Relaxed structures from a DFT study of CH3CO adsorbed on Ru(10-11)

They can include metastable forms and reference structures, such as a clean host or a free molecule. Learned potentials proposed many of the starting structures, and made any amorphous part.

A slab (C2H3ORu56), relaxed in rev-vdW-DF2 with the first 28 atoms held:
62
Lattice="9.7555 0 0 -4.8777 9.4871 0 0 0 22.5" pbc="T T F"
Ru 3.493 0 6
Ru 8.371 1.355 6
Ru 3.493 2.711 6
Ru -1.385 4.066 6
Ru 3.493 5.421 6
Ru -1.385 6.777 6
Ru 3.493 8.132 6
Ru 0.866 0 6.343
Ru 5.743 1.355 6.343
Ru 0.866 2.711 6.343
Ru 5.744 4.066 6.343
Ru 0.866 5.421 6.343
Ru 5.744 6.777 6.343
Ru 0.866 8.132 6.343
Ru 7.241 0 8.058
Ru 2.363 1.355 8.058
Ru 7.241 2.711 8.058
Ru 2.363 4.066 8.058
Ru -2.515 5.421 8.058
Ru 2.363 6.777 8.058
Ru -2.515 8.132 8.058
Ru 4.614 0 8.401
Ru -0.264 1.355 8.401
Ru 4.614 2.711 8.401
Ru -0.264 4.066 8.401
Ru 4.614 5.421 8.401
Ru -0.264 6.777 8.401
Ru 4.614 8.132 8.401
Ru 6.118 4.067 10.118
Ru 1.215 5.441 10.127
Ru 1.227 8.133 10.117
Ru 1.221 0.008 10.156
Ru 6.101 1.358 10.15
Ru 1.221 2.725 10.155
Ru 6.106 6.782 10.166
Ru 8.355 0.001 10.499
Ru 3.468 1.362 10.477
Ru 8.358 2.709 10.488
Ru 3.482 4.091 10.497
Ru -1.404 5.426 10.476
Ru 3.474 6.779 10.488
Ru -1.409 8.144 10.479
Ru 5.029 0.011 12.139
Ru 0.134 1.381 12.146
Ru 5.004 2.705 12.136
Ru 0.139 4.085 12.146
Ru 0.142 6.777 12.134
Ru 5.003 5.452 12.223
Ru 5.03 8.137 12.194
Ru 2.356 0.018 12.422
Ru 7.216 1.385 12.428
Ru 2.342 2.705 12.427
Ru 7.2 4.08 12.413
Ru -2.477 6.783 12.435
Ru 2.363 5.398 12.511
Ru 2.295 8.152 12.5
C 3.819 6.234 13.778
O 3.811 7.62 13.83
H 3.963 4.553 15.139
C 3.928 5.648 15.167
H 4.845 6.025 15.651
H 3.067 5.972 15.777

A slab (C2H3ORu56), relaxed in rev-vdW-DF2 with the first 28 atoms held:
62
Lattice="9.7555 0 0 -4.8777 9.4871 0 0 0 22.5" pbc="T T F"
Ru 3.493 0 6
Ru 8.371 1.355 6
Ru 3.493 2.711 6
Ru -1.385 4.066 6
Ru 3.493 5.421 6
Ru -1.385 6.777 6
Ru 3.493 8.132 6
Ru 0.866 0 6.343
Ru 5.743 1.355 6.343
Ru 0.866 2.711 6.343
Ru 5.744 4.066 6.343
Ru 0.866 5.421 6.343
Ru 5.744 6.777 6.343
Ru 0.866 8.132 6.343
Ru 7.241 0 8.058
Ru 2.363 1.355 8.058
Ru 7.241 2.711 8.058
Ru 2.363 4.066 8.058
Ru -2.515 5.421 8.058
Ru 2.363 6.777 8.058
Ru -2.515 8.132 8.058
Ru 4.614 0 8.401
Ru -0.264 1.355 8.401
Ru 4.614 2.711 8.401
Ru -0.264 4.066 8.401
Ru 4.614 5.421 8.401
Ru -0.264 6.777 8.401
Ru 4.614 8.132 8.401
Ru 1.24 0.001 10.118
Ru 1.236 5.436 10.117
Ru 6.101 6.781 10.147
Ru 6.116 1.361 10.167
Ru 1.227 2.716 10.166
Ru 6.118 4.073 10.169
Ru 1.225 8.142 10.15
Ru 8.357 0.017 10.497
Ru 3.474 1.357 10.47
Ru 8.358 2.714 10.491
Ru 3.474 4.077 10.47
Ru -1.398 5.414 10.497
Ru 3.479 6.792 10.48
Ru -1.397 8.129 10.484
Ru 5.012 0 12.138
Ru 4.992 2.717 12.124
Ru 5.003 5.433 12.138
Ru 0.134 6.785 12.14
Ru 5.015 8.142 12.139
Ru 0.12 1.388 12.218
Ru 0.125 4.046 12.219
Ru 2.332 0.021 12.412
Ru 2.411 2.715 12.434
Ru 2.326 5.417 12.412
Ru -2.538 6.792 12.422
Ru 2.344 8.123 12.428
Ru 7.217 1.282 12.502
Ru 7.218 4.162 12.508
C -0.522 2.715 13.727
O 7.838 2.719 13.855
H 1.201 2.712 15.044
C 0.105 2.722 15.101
H -0.231 1.838 15.671
H -0.215 3.625 15.651

A slab (C2H3ORu56), relaxed in rev-vdW-DF2 with the first 28 atoms held:
62
Lattice="9.7555 0 0 -4.8777 9.4871 0 0 0 22.5" pbc="T T F"
Ru 3.493 0 6
Ru 8.371 1.355 6
Ru 3.493 2.711 6
Ru -1.385 4.066 6
Ru 3.493 5.421 6
Ru -1.385 6.777 6
Ru 3.493 8.132 6
Ru 0.866 0 6.343
Ru 5.743 1.355 6.343
Ru 0.866 2.711 6.343
Ru 5.744 4.066 6.343
Ru 0.866 5.421 6.343
Ru 5.744 6.777 6.343
Ru 0.866 8.132 6.343
Ru 7.241 0 8.058
Ru 2.363 1.355 8.058
Ru 7.241 2.711 8.058
Ru 2.363 4.066 8.058
Ru -2.515 5.421 8.058
Ru 2.363 6.777 8.058
Ru -2.515 8.132 8.058
Ru 4.614 0 8.401
Ru -0.264 1.355 8.401
Ru 4.614 2.711 8.401
Ru -0.264 4.066 8.401
Ru 4.614 5.421 8.401
Ru -0.264 6.777 8.401
Ru 4.614 8.132 8.401
Ru 6.099 1.366 10.133
Ru 6.11 4.069 10.15
Ru 1.226 8.146 10.148
Ru 1.237 0.016 10.155
Ru 1.23 2.718 10.155
Ru 1.226 5.424 10.156
Ru 6.102 6.783 10.152
Ru 8.368 0.001 10.466
Ru 3.492 1.363 10.485
Ru 8.347 2.712 10.501
Ru 3.49 4.075 10.483
Ru -1.41 5.415 10.497
Ru 3.475 6.781 10.482
Ru -1.399 8.134 10.483
Ru 5.021 0.011 12.144
Ru 5.009 2.711 12.14
Ru 0.16 4.076 12.139
Ru 5.033 5.426 12.138
Ru 0.136 6.78 12.142
Ru 5 8.145 12.137
Ru 0.148 1.361 12.151
Ru 2.354 0.002 12.43
Ru 2.361 2.717 12.427
Ru 2.361 5.437 12.425
Ru -2.533 6.813 12.424
Ru 2.342 8.133 12.42
Ru 7.251 4.119 12.519
Ru 7.253 1.324 12.552
C 7.607 2.152 14.314
O 7.627 3.421 14.437
H 7.69 0.268 15.38
C 7.825 1.339 15.563
H 8.852 1.518 15.922
H 7.124 1.682 16.341

A slab (C2H3ORu56), relaxed in rev-vdW-DF2 with the first 28 atoms held:
62
Lattice="9.7555 0 0 -4.8777 9.4871 0 0 0 22.5" pbc="T T F"
Ru 3.493 0 6
Ru 8.371 1.355 6
Ru 3.493 2.711 6
Ru -1.385 4.066 6
Ru 3.493 5.421 6
Ru -1.385 6.777 6
Ru 3.493 8.132 6
Ru 0.866 0 6.343
Ru 5.743 1.355 6.343
Ru 0.866 2.711 6.343
Ru 5.744 4.066 6.343
Ru 0.866 5.421 6.343
Ru 5.744 6.777 6.343
Ru 0.866 8.132 6.343
Ru 7.241 0 8.058
Ru 2.363 1.355 8.058
Ru 7.241 2.711 8.058
Ru 2.363 4.066 8.058
Ru -2.515 5.421 8.058
Ru 2.363 6.777 8.058
Ru -2.515 8.132 8.058
Ru 4.614 0 8.401
Ru -0.264 1.355 8.401
Ru 4.614 2.711 8.401
Ru -0.264 4.066 8.401
Ru 4.614 5.421 8.401
Ru -0.264 6.777 8.401
Ru 4.614 8.132 8.401
Ru 6.106 1.352 10.141
Ru 1.222 2.716 10.149
Ru 6.104 6.788 10.148
Ru 1.227 8.148 10.14
Ru 1.231 0.005 10.16
Ru 6.093 4.07 10.153
Ru 1.217 5.432 10.155
Ru 8.353 0.005 10.493
Ru 3.468 1.367 10.474
Ru 8.355 2.701 10.494
Ru 3.472 4.076 10.483
Ru -1.406 5.422 10.483
Ru 3.477 6.797 10.493
Ru -1.409 8.131 10.473
Ru 5.001 0.005 12.115
Ru 5.007 2.71 12.139
Ru 0.132 4.071 12.137
Ru 5.011 5.433 12.135
Ru 0.139 6.788 12.139
Ru 0.145 1.373 12.21
Ru 5.022 8.126 12.211
Ru 2.416 0.005 12.434
Ru 2.355 2.723 12.426
Ru 7.212 4.071 12.424
Ru 2.336 5.424 12.43
Ru -2.518 6.779 12.425
Ru 7.23 1.414 12.501
Ru 2.353 8.091 12.501
C 8.053 0.007 13.804
O 9.434 0.003 13.755
C 7.553 0.015 15.233
H 6.458 0.037 15.277
H 7.954 0.898 15.76
H 3.041 8.603 15.758

A slab (C2H3ORu56), relaxed in rev-vdW-DF2 with the first 28 atoms held:
62
Lattice="9.7555 0 0 -4.8777 9.4871 0 0 0 22.5" pbc="T T F"
Ru 3.493 0 6
Ru 8.371 1.355 6
Ru 3.493 2.711 6
Ru -1.385 4.066 6
Ru 3.493 5.421 6
Ru -1.385 6.777 6
Ru 3.493 8.132 6
Ru 0.866 0 6.343
Ru 5.743 1.355 6.343
Ru 0.866 2.711 6.343
Ru 5.744 4.066 6.343
Ru 0.866 5.421 6.343
Ru 5.744 6.777 6.343
Ru 0.866 8.132 6.343
Ru 7.241 0 8.058
Ru 2.363 1.355 8.058
Ru 7.241 2.711 8.058
Ru 2.363 4.066 8.058
Ru -2.515 5.421 8.058
Ru 2.363 6.777 8.058
Ru -2.515 8.132 8.058
Ru 4.614 0 8.401
Ru -0.264 1.355 8.401
Ru 4.614 2.711 8.401
Ru -0.264 4.066 8.401
Ru 4.614 5.421 8.401
Ru -0.264 6.777 8.401
Ru 4.614 8.132 8.401
Ru 1.24 2.712 10.118
Ru 6.093 4.085 10.126
Ru 6.104 6.778 10.117
Ru 1.223 0.003 10.151
Ru 6.098 1.369 10.155
Ru 1.228 5.426 10.166
Ru 1.221 8.14 10.156
Ru 8.345 0.007 10.477
Ru 3.48 1.354 10.488
Ru -1.395 2.735 10.497
Ru 3.474 4.071 10.476
Ru -1.403 5.423 10.489
Ru 3.468 6.788 10.479
Ru -1.401 8.132 10.5
Ru 5.011 0.026 12.146
Ru 0.127 1.349 12.136
Ru 5.017 2.73 12.146
Ru 5.02 5.422 12.134
Ru 5.029 8.142 12.139
Ru 0.125 4.096 12.223
Ru 0.152 6.782 12.195
Ru 2.338 0.03 12.428
Ru 7.22 1.35 12.426
Ru 2.322 2.725 12.413
Ru 2.401 5.427 12.435
Ru 2.356 8.15 12.422
Ru 7.239 4.043 12.512
Ru -2.582 6.798 12.5
C -1.058 4.879 13.778
O -1.065 6.264 13.829
H -0.921 3.197 15.138
C -0.948 4.292 15.166
H -0.026 4.662 15.648
H -1.803 4.624 15.779
